Relaxed structures from a DFT study of the aqueous equilibrium [Zn(H2O)6]²⁺ + CN⁻ ⇌ [Zn(CN)(H2O)5]⁺ + H2O; ligand, in any protonation state: cyanide

They can include metastable forms and fragments. Learned potentials proposed many of the starting structures.

A dissolved species (1 C, 8 H, 1 N, 4 O and 1 Zn atoms, charge +1, singlet), relaxed in B3LYP-D4 in a continuum of water:
15
pbc="F F F"
Zn -0.076 0.034 0.277
C -0.575 0.278 2.2
N -0.864 0.422 3.321
O 2.049 -0.342 0.541
O -0.136 -1.756 -0.76
O 0.592 1.534 -0.984
O -2.035 0.334 -0.609
H 2.517 -0.679 -0.241
H 2.255 -0.971 1.252
H 0.526 -2.415 -0.494
H -0.991 -2.219 -0.764
H 1.37 2.029 -0.678
H -0.07 2.199 -1.236
H -2.514 1.1 -0.252
H -2.047 0.452 -1.573

A dissolved species (1 C, 10 H, 1 N, 5 O and 1 Zn atoms, charge +1, singlet), relaxed in B3LYP-D4 in a continuum of water:
18
pbc="F F F"
Zn 0.201 -0.111 0.116
C 1.726 -0.644 1.379
N 2.596 -0.949 2.096
O 1.43 0.979 -1.314
O -1.401 0.506 -1.214
O -0.387 1.742 1.133
O 0.299 -1.797 -1.282
O -1.359 -1.217 1.163
H -0.26 2.54 0.593
H 0.938 1.65 -1.813
H 0.121 -2.649 -0.851
H -1.214 -1.293 2.12
H -1.722 -0.227 -1.764
H 1.174 -1.898 -1.69
H -2.189 0.855 -0.767
H -2.25 -0.844 1.068
H 2.178 1.453 -0.915
H 0.121 1.904 1.944

A dissolved species (1 C, 6 H, 1 N, 3 O and 1 Zn atoms, charge +1, singlet), relaxed in B3LYP-D4 in a continuum of water:
12
pbc="F F F"
Zn 0.183 0.31 0.1
C 1.358 1.803 0.625
N 2.049 2.688 0.934
O 0.412 -0.425 -1.78
O 0.158 -1.314 1.321
O -1.841 0.516 -0.002
H 1.323 -0.463 -2.121
H 0.024 -1.299 -1.956
H -0.221 -2.128 0.947
H 1.011 -1.57 1.713
H -2.288 0.695 0.843
H -2.169 1.188 -0.624

A dissolved species (1 C, 10 H, 1 N, 5 O and 1 Zn atoms, charge +1, singlet), relaxed in B3LYP-D4 in a continuum of water:
18
pbc="F F F"
Zn -0.024 0.241 -0.014
C -0.274 2.237 0.387
N -0.42 3.373 0.616
O -0.478 -0.515 1.996
O -2.058 -0.121 -0.705
O 0.193 -1.879 -0.399
O 0.531 0.383 -2.131
O 2.116 0.184 0.416
H -1.293 -1.041 2.04
H -0.602 0.196 2.645
H -2.73 0.437 -0.28
H -2.365 -1.034 -0.581
H 0.623 -2.378 0.314
H 0.718 -2.061 -1.195
H 1.347 0.891 -2.267
H -0.139 0.837 -2.667
H 2.423 0.891 1.007
H 2.433 -0.641 0.817

A dissolved species with 12 outer waters (1 C, 34 H, 1 N, 17 O and 1 Zn atoms, charge +1, singlet), relaxed in B3LYP-D4 in a continuum of water:
54
pbc="F F F"
Zn 0.038 -0.575 -0.381
C 1.525 -1.617 0.655
N 2.407 -2.067 1.277
O 1.545 0.134 -1.838
O -1.354 0.641 -1.479
O 0.224 1.211 0.904
O -0.45 -2.233 -1.76
O -1.567 -1.372 0.845
H 0.774 1.926 0.491
H 1.212 0.934 -2.307
H -0.566 -3.032 -1.193
H -1.558 -1.035 1.78
H -1.86 0.068 -2.105
H 0.321 -2.399 -2.357
H -2.06 1.079 -0.94
H -2.483 -1.235 0.499
H 2.376 0.436 -1.393
H 0.695 0.951 1.731
O 0.351 2.505 -2.662
H 0.794 2.894 -1.878
H -0.402 1.998 -2.288
O -2.039 2.111 2.153
H -1.187 1.924 1.683
H -1.93 2.977 2.573
O 4.683 -0.302 1.453
H 3.983 -0.989 1.504
H 4.656 0.145 2.313
O 1.755 -2.146 -3.353
H 2.514 -2.678 -3.069
H 1.852 -1.284 -2.883
O 3.755 1.197 -0.62
H 4.509 1.368 -1.205
H 4.121 0.694 0.154
O 1.297 0.208 3.244
H 1.853 -0.53 2.941
H 1.825 0.689 3.899
O -3.464 1.7 -0.089
H -3.912 2.479 -0.451
H -3.069 1.974 0.778
O -2.824 -1.286 -2.806
H -3.391 -1.297 -2.005
H -2.037 -1.814 -2.545
O 1.789 3.066 -0.304
H 2.61 2.521 -0.378
H 2.037 3.874 0.17
O -1.467 -0.364 3.368
H -0.5 -0.234 3.465
H -1.794 0.53 3.13
O -4.027 -0.95 -0.278
H -4.837 -1.269 0.146
H -4.032 0.033 -0.185
O -1.087 -4.024 0.229
H -0.326 -4.378 0.713
H -1.278 -3.156 0.654

A dissolved species with 12 outer waters (1 C, 32 H, 1 N, 16 O and 1 Zn atoms, charge +1, singlet), relaxed in B3LYP-D4 in a continuum of water:
51
pbc="F F F"
Zn -0.271 1.397 0.715
C -0.746 0.824 2.609
N -1.008 0.349 3.644
O 1.802 1.804 1.174
O 0.166 -0.181 -0.534
O -0.126 3.142 -0.392
O -2.349 1.449 0.105
H 2.272 2.136 0.378
H 2.312 1.03 1.514
H 1.13 -0.446 -0.556
H -0.337 -1.012 -0.307
H 0.786 3.238 -0.765
H -0.739 3.116 -1.167
H -2.817 0.58 0.206
H -2.456 1.737 -0.825
O 3.097 -0.439 2.074
H 2.5 -0.907 2.71
H 3.957 -0.36 2.514
O -1.892 2.566 -2.388
H -2.299 3.11 -3.078
H -1.344 1.875 -2.843
O -1.071 -1.434 -4.791
H -0.427 -2.157 -4.869
H -1.877 -1.863 -4.463
O -0.683 -3.328 2.563
H 0.093 -2.849 2.928
H -1.437 -2.963 3.084
O 2.36 1.486 -3.451
H 1.424 1.158 -3.435
H 2.433 2.007 -4.265
O -2.63 -2.013 4.077
H -3.465 -1.864 3.608
H -2.161 -1.152 4.03
O 2.733 -0.89 -0.594
H 2.853 -1.815 -0.859
H 2.971 -0.855 0.363
O 1.279 -1.652 3.715
H 0.615 -0.96 3.903
H 1.601 -1.941 4.583
O 2.466 2.996 -1.207
H 2.49 2.479 -2.057
H 3.05 3.758 -1.332
O -0.208 0.61 -3.153
H -0.124 0.253 -2.237
H -0.513 -0.142 -3.714
O -3.521 -0.966 0.45
H -2.734 -1.555 0.344
H -3.793 -1.076 1.375
O -1.205 -2.385 0.12
H -0.969 -2.773 1.012
H -1.192 -3.122 -0.51
